Relaxed crystal structures

GaAl2Te3 (C2/m), relaxed in r2SCAN:
{"group": "C2/m", "cell": {"a": 18.488, "b": 4.1, "c": 10.907, "beta": 107.48}, "sites": [["Ga", "4i", 0.2375, 0, 0.3129], ["Al", "4i", 0.1371, 0, 0.4202], ["Al", "4i", 0.435, 0, 0.915], ["Te", "4i", 0.1537, 0, 0.0629], ["Te", "4i", 0.1657, 0, 0.6721], ["Te", "4i", 0.4546, 0, 0.6773]]}

Ba3AlAs3 (Cmce), relaxed in r2SCAN:
{"group": "Cmce", "cell": {"a": 19.952, "b": 6.914, "c": 13.367}, "sites": [["Ba", "8f", 0, 0.1684, 0.1531], ["Ba", "16g", 0.1758, 0.1876, 0.87], ["Al", "8d", 0.4174, 0, 0], ["As", "8f", 0, 0.2026, 0.4046], ["As", "16g", 0.1562, 0.1905, 0.6175]]}

Sr3AlAs3 (Cmce), relaxed in r2SCAN:
{"group": "Cmce", "cell": {"a": 19.212, "b": 6.594, "c": 12.739}, "sites": [["Sr", "8f", 0, 0.1741, 0.1511], ["Sr", "16g", 0.177, 0.1877, 0.8688], ["Al", "8d", 0.4153, 0, 0], ["As", "8f", 0, 0.2088, 0.3979], ["As", "16g", 0.1585, 0.204, 0.6198]]}

Ca3AlAs3 (Pnma), relaxed in r2SCAN:
{"group": "Pnma", "cell": {"a": 12.234, "b": 4.194, "c": 13.418}, "sites": [["Ca", "4c", 0.0678, 0.25, 0.1061], ["Ca", "4c", 0.2725, 0.25, 0.2876], ["Ca", "4c", 0.3526, 0.25, 1.0001], ["Al", "4c", 0.0597, 0.25, 0.7026], ["As", "4c", 0.0416, 0.25, 0.351], ["As", "4c", 0.1022, 0.25, 0.8847], ["As", "4c", 0.2452, 0.25, 0.6251]]}
